Relaxed structures: R-3c AlF3(01-12) on F-43m CdTe(110)

4 cells of AlF3(01-12) on 3 of CdTe(110), with [2-1-10] along [1-10]; the film is strained by −2.0% and −3.8% in the plane and −0.7% along its normal. The learned potential PET-MAD placed the film on the substrate, for up to three pairs of terminations. DFT then relaxed up to 6 Å on each side of the interface, with the rest of the substrate held and the rest of the film rigid, and the same atoms of each slab alone.

The interface (48 Al, 30 Cd, 144 F and 30 Te atoms), relaxed in r2SCAN+rVV10:
252
Lattice="4.6152 0 0 0 19.5807 0 0 0 57.6" pbc="T T F"
Te 4.613 5.041 7.085
Te 4.613 11.568 7.085
Te 4.613 18.095 7.085
Cd 2.304 3.733 7.891
Cd 2.304 10.26 7.891
Cd 2.304 16.787 7.891
Cd 4.614 6.459 9.505
Cd 4.614 12.986 9.505
Cd 4.614 19.512 9.505
Te 2.305 1.579 9.633
Te 2.305 8.105 9.633
Te 2.305 14.632 9.633
Cd 2.308 3.264 11.896
Te 0 4.895 11.896
Cd 2.308 9.79 11.896
Te 0 11.422 11.896
Cd 2.308 16.317 11.896
Te 0 17.949 11.896
Cd 0 0 14.203
Te 2.308 1.632 14.203
Cd 0 6.527 14.203
Te 2.308 8.159 14.203
Cd 0 13.054 14.203
Te 2.308 14.686 14.203
Cd 2.308 3.264 16.511
Te 0 4.895 16.511
Cd 2.308 9.79 16.511
Te 0 11.422 16.511
Cd 2.308 16.317 16.511
Te 0 17.949 16.511
Cd 0 0 18.818
Te 2.308 1.632 18.818
Cd 0 6.527 18.818
Te 2.308 8.159 18.818
Cd 0 13.054 18.818
Te 2.308 14.686 18.818
Cd 2.308 3.264 21.126
Te 0 4.895 21.126
Cd 2.308 9.79 21.126
Te 0 11.422 21.126
Cd 2.308 16.317 21.126
Te 0 17.949 21.126
Cd 0 0 23.434
Te 2.308 1.632 23.434
Cd 0 6.527 23.434
Te 2.308 8.159 23.434
Cd 0 13.054 23.434
Te 2.308 14.686 23.434
Cd 2.35 9.954 25.621
Te 4.549 17.762 25.567
Te 4.61 4.781 25.796
Te 0.028 11.58 25.776
Cd 2.237 16.225 25.799
Cd 2.285 3.06 26
Cd 0.151 7.086 27.399
Cd 4.445 13.528 27.759
Cd 4.575 19.363 27.805
Te 2.455 8.512 27.943
Te 2.265 1.219 28.258
Te 2.139 14.99 28.357
F 0.331 17.834 29.638
F 0.414 3.289 29.786
F 0.375 12.488 29.8
F 0.367 7.381 29.946
F 3.062 16.839 31.047
F 3.596 19.366 31.048
F 3.504 4.71 31.087
F 3.588 9.438 31.06
F 2.996 11.853 31.105
F 3.658 14.343 31.086
F 3.015 2.263 31.177
F 2.879 7.06 31.218
Al 4.522 17.835 31.304
Al 4.498 3.197 31.375
Al 4.523 12.815 31.417
Al 2.221 0.755 31.541
Al 4.458 7.897 31.468
Al 2.246 15.338 31.464
Al 2.253 10.394 31.686
F 0.774 16.29 31.705
F 0.725 1.642 31.813
Al 2.189 5.586 31.801
F 1.302 8.932 31.799
F 1.352 13.83 31.79
F 1.332 18.826 31.762
F 1.312 4.115 31.983
F 0.771 11.31 31.957
F 0.695 6.439 32.162
F 4.059 17.923 33.134
F 2.74 0.812 33.241
F 3.978 3.268 33.206
F 3.956 8.165 33.231
F 4.017 12.956 33.192
F 2.723 15.476 33.195
F 2.828 10.537 33.312
F 2.87 5.697 33.381
F 0.749 0.006 34.543
F 1.367 2.457 34.54
F 0.766 9.784 34.543
F 1.371 12.213 34.533
F 0.747 14.676 34.531
F 1.363 17.128 34.533
F 0.775 4.905 34.564
F 1.372 7.342 34.567
Al 4.514 3.385 34.927
Al 4.523 13.165 34.93
Al 2.204 15.619 34.938
Al 4.512 18.069 34.9
Al 2.205 0.943 34.961
Al 2.223 5.832 35.029
Al 4.516 8.275 34.954
Al 2.216 10.719 35.003
F 3.063 14.106 35.331
F 3.659 16.561 35.331
F 3.057 19.004 35.335
F 3.668 1.876 35.354
F 3.065 4.314 35.407
F 3.68 6.779 35.428
F 3.059 9.207 35.406
F 3.674 11.664 35.384
F 1.661 1.083 36.674
F 0.435 3.531 36.674
F 1.661 5.979 36.674
F 0.435 8.426 36.674
F 1.661 10.874 36.674
F 0.435 13.321 36.674
F 1.661 15.769 36.674
F 0.435 18.216 36.674
F 3.649 0.24 37.987
F 3.058 2.689 37.987
F 3.649 5.135 37.987
F 3.058 7.584 37.987
F 3.649 10.03 37.987
F 3.058 12.479 37.987
F 3.649 14.925 37.987
F 3.058 17.374 37.987
Al 2.201 1.181 38.391
Al 4.508 3.628 38.391
Al 2.201 6.077 38.391
Al 4.508 8.524 38.391
Al 2.201 10.972 38.391
Al 4.508 13.419 38.391
Al 2.201 15.867 38.391
Al 4.508 18.314 38.391
F 0.75 2.122 38.795
F 1.342 4.57 38.795
F 0.75 7.017 38.795
F 1.342 9.465 38.795
F 0.75 11.912 38.795
F 1.342 14.36 38.795
F 0.75 16.807 38.795
F 1.342 19.255 38.795
F 2.742 1.277 40.108
F 3.969 3.725 40.108
F 2.742 6.172 40.108
F 3.969 8.62 40.108
F 2.742 11.067 40.108
F 3.969 13.515 40.108
F 2.742 15.962 40.108
F 3.969 18.41 40.108
F 0.75 0.435 41.421
F 1.342 2.881 41.421
F 0.75 5.33 41.421
F 1.342 7.776 41.421
F 0.75 10.225 41.421
F 1.342 12.671 41.421
F 0.75 15.12 41.421
F 1.342 17.566 41.421
Al 2.2 1.375 41.825
Al 4.508 3.823 41.825
Al 2.2 6.27 41.825
Al 4.508 8.718 41.825
Al 2.2 11.165 41.825
Al 4.508 13.613 41.825
Al 2.2 16.06 41.825
Al 4.508 18.508 41.825
F 3.649 2.316 42.229
F 3.058 4.763 42.229
F 3.649 7.211 42.229
F 3.058 9.658 42.229
F 3.649 12.106 42.229
F 3.058 14.553 42.229
F 3.649 17.002 42.229
F 3.058 19.449 42.229
F 1.661 1.471 43.542
F 0.435 3.918 43.542
F 1.661 6.366 43.542
F 0.435 8.813 43.542
F 1.661 11.261 43.542
F 0.435 13.709 43.542
F 1.661 16.156 43.542
F 0.435 18.604 43.542
F 3.649 0.627 44.855
F 3.058 3.076 44.855
F 3.649 5.522 44.855
F 3.058 7.971 44.855
F 3.649 10.417 44.855
F 3.058 12.867 44.855
F 3.649 15.312 44.855
F 3.058 17.762 44.855
Al 4.515 4.02 45.228
Al 4.515 8.915 45.228
Al 4.515 13.81 45.228
Al 4.515 18.706 45.228
Al 2.211 1.579 45.313
Al 2.211 6.474 45.313
Al 2.211 11.369 45.313
Al 2.211 16.264 45.313
F 1.342 0.069 45.692
F 0.745 2.523 45.691
F 1.342 4.964 45.692
F 0.745 7.418 45.691
F 1.342 9.859 45.692
F 0.745 12.313 45.691
F 1.342 14.754 45.692
F 0.745 17.208 45.691
F 3.895 4.165 46.912
F 3.895 9.06 46.912
F 3.895 13.956 46.912
F 3.895 18.851 46.912
F 2.74 1.719 47.052
F 2.74 6.614 47.052
F 2.74 11.509 47.052
F 2.74 16.405 47.052
F 0.815 0.844 48.341
F 1.358 3.384 48.319
F 0.815 5.739 48.341
F 1.358 8.279 48.319
F 0.815 10.634 48.341
F 1.358 13.174 48.319
F 0.815 15.529 48.341
F 1.358 18.069 48.319
Al 4.481 4.286 48.536
Al 4.481 9.181 48.536
Al 4.481 14.076 48.536
Al 4.481 18.971 48.536
Al 2.218 1.867 48.897
Al 2.218 6.762 48.897
Al 2.218 11.657 48.897
Al 2.218 16.553 48.897
F 3.202 0.372 49.22
F 3.713 2.861 49.172
F 3.202 5.267 49.22
F 3.713 7.756 49.172
F 3.202 10.162 49.22
F 3.713 12.651 49.172
F 3.202 15.057 49.22
F 3.713 17.547 49.172
F 1.605 2.014 50.446
F 1.605 6.91 50.446
F 1.605 11.805 50.446
F 1.605 16.7 50.446

The strained slab of R-3c AlF3(01-12) alone (48 Al and 144 F atoms), relaxed in r2SCAN+rVV10:
192
Lattice="4.6152 0 0 0 19.5807 0 0 0 34.56" pbc="T T F"
F 0.501 2.951 6.975
F 0.501 7.851 6.974
F 0.502 12.746 6.97
F 0.499 17.638 6.973
F 3.013 2.098 8.243
F 3.518 4.588 8.19
F 3.009 6.995 8.244
F 3.516 9.48 8.185
F 3.01 11.892 8.244
F 3.519 14.379 8.187
F 3.012 16.784 8.24
F 3.519 19.274 8.186
Al 4.504 3.092 8.515
Al 4.503 7.986 8.516
Al 4.505 12.883 8.512
Al 4.504 17.777 8.514
Al 2.238 0.669 8.863
Al 2.237 5.565 8.864
Al 2.239 10.46 8.863
Al 2.238 15.355 8.863
F 0.751 1.576 9.083
F 1.295 4.11 9.074
F 0.751 6.469 9.085
F 1.297 9.005 9.069
F 0.753 11.365 9.083
F 1.294 13.902 9.076
F 0.751 16.259 9.085
F 1.296 18.795 9.072
F 3.979 13.036 10.349
F 3.976 3.242 10.35
F 3.974 8.135 10.352
F 3.977 17.92 10.352
F 2.828 0.796 10.486
F 2.83 5.689 10.487
F 2.83 10.584 10.487
F 2.829 15.478 10.486
F 0.763 -0.002 11.701
F 1.362 2.443 11.709
F 0.763 4.893 11.707
F 1.361 7.337 11.711
F 0.765 9.788 11.706
F 1.363 12.236 11.711
F 0.763 14.688 11.704
F 1.361 17.129 11.708
Al 4.508 3.384 12.082
Al 4.508 8.279 12.082
Al 4.511 13.178 12.081
Al 4.51 18.071 12.081
Al 2.207 0.94 12.169
Al 2.208 5.835 12.17
Al 2.209 10.733 12.17
Al 2.209 15.628 12.17
F 3.667 1.883 12.547
F 3.056 4.316 12.541
F 3.057 9.214 12.541
F 3.668 11.68 12.549
F 3.059 14.109 12.54
F 3.672 16.57 12.549
F 3.058 19.002 12.54
F 3.668 6.779 12.55
F 1.645 1.089 13.843
F 0.419 3.536 13.844
F 1.645 5.984 13.843
F 0.419 8.431 13.844
F 1.645 10.879 13.843
F 0.419 13.326 13.844
F 1.645 15.774 13.843
F 0.419 18.221 13.844
F 3.633 0.245 15.156
F 3.042 2.694 15.156
F 3.633 5.14 15.156
F 3.042 7.589 15.156
F 3.633 10.035 15.156
F 3.042 12.484 15.156
F 3.633 14.93 15.156
F 3.042 17.379 15.156
Al 2.185 1.187 15.56
Al 4.492 3.634 15.56
Al 2.185 6.082 15.56
Al 4.492 8.529 15.56
Al 2.185 10.977 15.56
Al 4.492 13.424 15.56
Al 2.185 15.872 15.56
Al 4.492 18.319 15.56
F 0.734 2.127 15.964
F 1.326 4.575 15.964
F 0.734 7.022 15.964
F 1.326 9.47 15.964
F 0.734 11.917 15.964
F 1.326 14.365 15.964
F 0.734 16.812 15.964
F 1.326 19.261 15.964
F 2.726 1.282 17.278
F 3.952 3.73 17.277
F 2.726 6.177 17.278
F 3.952 8.625 17.277
F 2.726 11.072 17.278
F 3.952 13.52 17.277
F 2.726 15.968 17.278
F 3.952 18.415 17.277
F 0.734 0.44 18.59
F 1.326 2.886 18.59
F 0.734 5.335 18.59
F 1.326 7.781 18.59
F 0.734 10.23 18.59
F 1.326 12.676 18.59
F 0.734 15.126 18.59
F 1.326 17.572 18.59
Al 2.184 1.38 18.994
Al 4.492 3.828 18.995
Al 2.184 6.275 18.994
Al 4.492 8.723 18.995
Al 2.184 11.17 18.994
Al 4.492 13.618 18.995
Al 2.184 16.065 18.994
Al 4.492 18.514 18.995
F 3.633 2.321 19.399
F 3.042 4.768 19.398
F 3.633 7.216 19.399
F 3.042 9.663 19.398
F 3.633 12.111 19.399
F 3.042 14.559 19.398
F 3.633 17.007 19.399
F 3.042 19.454 19.398
F 1.645 1.476 20.712
F 0.419 3.923 20.712
F 1.645 6.371 20.712
F 0.419 8.818 20.712
F 1.645 11.266 20.712
F 0.419 13.714 20.712
F 1.645 16.162 20.712
F 0.419 18.609 20.712
F 3.633 0.632 22.025
F 3.042 3.081 22.024
F 3.633 5.527 22.025
F 3.042 7.976 22.024
F 3.633 10.422 22.025
F 3.042 12.872 22.024
F 3.633 15.318 22.025
F 3.042 17.767 22.024
Al 4.499 4.025 22.397
Al 4.499 8.92 22.397
Al 4.499 13.816 22.397
Al 4.499 18.711 22.397
Al 2.195 1.584 22.482
Al 2.195 6.479 22.482
Al 2.195 11.374 22.482
Al 2.195 16.269 22.482
F 1.326 0.074 22.861
F 0.729 2.528 22.86
F 1.326 4.969 22.861
F 0.729 7.423 22.86
F 1.326 9.864 22.861
F 0.729 12.318 22.86
F 1.326 14.759 22.861
F 0.729 17.213 22.86
F 3.879 4.17 24.082
F 3.879 9.066 24.082
F 3.879 13.961 24.082
F 3.879 18.856 24.082
F 2.724 1.724 24.222
F 2.724 6.619 24.222
F 2.724 11.514 24.222
F 2.724 16.41 24.222
F 0.799 0.849 25.51
F 1.342 3.389 25.488
F 0.799 5.744 25.51
F 1.342 8.284 25.488
F 0.799 10.639 25.51
F 1.342 13.179 25.488
F 0.799 15.534 25.51
F 1.342 18.074 25.488
Al 4.465 4.291 25.706
Al 4.465 9.186 25.706
Al 4.465 14.081 25.706
Al 4.465 18.976 25.706
Al 2.202 1.872 26.067
Al 2.202 6.767 26.067
Al 2.202 11.663 26.067
Al 2.202 16.558 26.067
F 3.697 2.866 26.342
F 3.697 7.761 26.342
F 3.697 12.656 26.342
F 3.697 17.552 26.342
F 3.186 0.377 26.389
F 3.186 5.272 26.389
F 3.186 10.167 26.389
F 3.186 15.062 26.389
F 1.589 2.019 27.615
F 1.589 6.915 27.615
F 1.589 11.81 27.615
F 1.589 16.705 27.615
